Relaxed structures: I-42d MgGeAs2(110) on Fm-3m Li2S(110)

1 cell of MgGeAs2(110) on 2 of Li2S(110), with [1-1-1] along [1-1-2]; the film is strained by +2.2% and −4.8% in the plane and +0.4% along its normal. The learned potential PET-MAD placed the film on the substrate, for up to three pairs of terminations. DFT then relaxed up to 6 Å on each side of the interface, with the rest of the substrate held and the rest of the film rigid, and the same atoms of each slab alone.

The interface (22 As, 11 Ge, 36 Li, 11 Mg and 18 S atoms), relaxed in r2SCAN+rVV10:
98
Lattice="4.0021 5.6598 0 -4.0021 5.6598 0 0 0 53.76" pbc="T T F"
Li -1.998 4.395 7.145
Li 2.004 4.395 7.145
S -3.998 5.66 7.081
S 0.004 5.66 7.081
Li -1.999 6.924 7.151
Li 2.003 6.924 7.151
S -2 2.831 9.01
S -2 8.49 9.01
Li 0 1.399 9.052
Li 0 4.262 9.053
Li 0 7.059 9.052
Li 0 9.922 9.053
Li -1.999 4.248 11.04
Li 2.003 4.248 11.04
Li -2.001 7.073 11.041
Li 2.001 7.073 11.041
S -4.001 5.66 11.059
S 0.001 5.66 11.059
Li 0 1.415 13.032
S -2.001 2.83 13.032
S 2.001 2.83 13.032
Li 0 4.245 13.032
Li 0 7.075 13.032
Li 0 9.905 13.032
S 0 0 15.033
Li -2.001 4.245 15.033
Li 2.001 4.245 15.033
S 0 5.66 15.033
Li -2.001 7.075 15.033
Li 2.001 7.075 15.033
Li 0 1.415 17.034
S -2.001 2.83 17.034
S 2.001 2.83 17.034
Li 0 4.245 17.034
Li 0 7.075 17.034
Li 0 9.905 17.034
Li -2.005 4.245 19.033
Li 2 4.246 19.021
S -0.002 5.661 19.005
Li -2.005 7.072 19.023
Li 2.001 7.071 19.034
S 4.001 5.658 19.053
S 1.993 2.825 20.988
Li -0.001 4.234 20.977
Li -0.007 7.088 21.001
S 2.001 8.478 21.03
Li -0.008 9.868 21.037
Li -0.002 1.444 21.055
Li -1.971 4.329 22.889
Li 1.958 4.325 22.877
S -0.017 5.688 22.918
S -3.99 5.664 23.109
Li -1.93 7.144 23.139
Li 1.916 7.143 23.22
As 1.981 3.117 25.039
As -2.094 3.192 25.209
Mg 0.022 4.755 25.243
Ge -0.141 10.16 25.264
As -0.063 0.454 27.084
Ge 2.001 7.545 27.259
Mg -2.043 7.679 27.308
As 0.025 6.167 27.401
As -1.933 3.294 29.246
Ge -0.017 4.759 29.381
Mg 0.001 10.479 29.354
As 1.918 3.329 29.515
As -0.094 6.14 31.377
Ge -2.02 7.584 31.491
Mg 1.98 7.635 31.49
As 0.054 0.483 31.602
As 2.06 3.311 33.488
Mg -0.016 4.804 33.601
Ge -0.015 10.415 33.599
As -2.092 3.31 33.714
As -0.094 0.48 35.598
Mg -2.022 7.635 35.712
Ge 1.982 7.584 35.712
As 0.054 6.143 35.823
As -1.942 3.311 37.709
Ge -0.015 4.755 37.82
Mg -0.016 10.464 37.822
As 1.91 3.31 37.935
As -0.094 6.14 39.82
Ge -2.02 7.584 39.934
Mg 1.98 7.635 39.933
As 0.054 0.483 40.045
As 2.074 3.295 41.968
Mg -0.021 4.796 42.03
Ge 0.01 10.403 42.027
As -2.082 3.274 42.164
As -0.063 0.509 43.99
Ge 1.95 7.53 44.177
As -0.011 6.112 44.288
Mg -2.026 7.708 44.3
Ge 0.158 4.253 45.803
Mg 0.001 10.127 45.905
As -1.85 3.041 46.306
As 1.958 3.177 46.709

The strained slab of I-42d MgGeAs2(110) alone (22 As, 11 Ge and 11 Mg atoms), relaxed in r2SCAN+rVV10:
44
Lattice="4.0021 5.6598 0 -4.0021 5.6598 0 0 0 35.84" pbc="T T F"
As 2.021 3.158 6.909
As 1.807 8.687 7.333
Mg -0.039 4.459 7.715
Ge -0.199 9.921 7.818
As -0.021 0.459 9.327
Mg -1.984 7.716 9.336
Ge 2.01 7.533 9.459
As 0.034 6.149 9.639
As -1.952 3.267 11.467
Ge -0.039 4.732 11.61
Mg -0.009 10.454 11.594
As 1.896 3.287 11.666
As -0.097 6.133 13.585
Ge -2.023 7.578 13.698
Mg 1.977 7.629 13.698
As 0.051 0.476 13.81
As 2.057 3.304 15.695
Mg -0.019 4.798 15.808
Ge -0.018 10.409 15.807
As -2.095 3.303 15.922
As -0.097 0.473 17.806
Mg -2.025 7.629 17.919
Ge 1.979 7.578 17.92
As 0.051 6.136 18.031
As -1.945 3.304 19.917
Ge -0.018 4.749 20.028
Mg -0.019 10.457 20.03
As 1.907 3.303 20.143
As -0.097 6.133 22.028
Ge -2.023 7.578 22.141
Mg 1.977 7.629 22.141
As 0.051 0.476 22.253
As 2.071 3.288 24.176
Mg -0.025 4.79 24.238
Ge 0.007 10.396 24.235
As -2.085 3.267 24.372
As -0.066 0.502 26.198
Ge 1.946 7.523 26.385
As -0.014 6.105 26.496
Mg -2.029 7.701 26.508
Ge 0.154 4.246 28.01
Mg -0.002 10.121 28.113
As -1.853 3.034 28.513
As 1.955 3.17 28.916
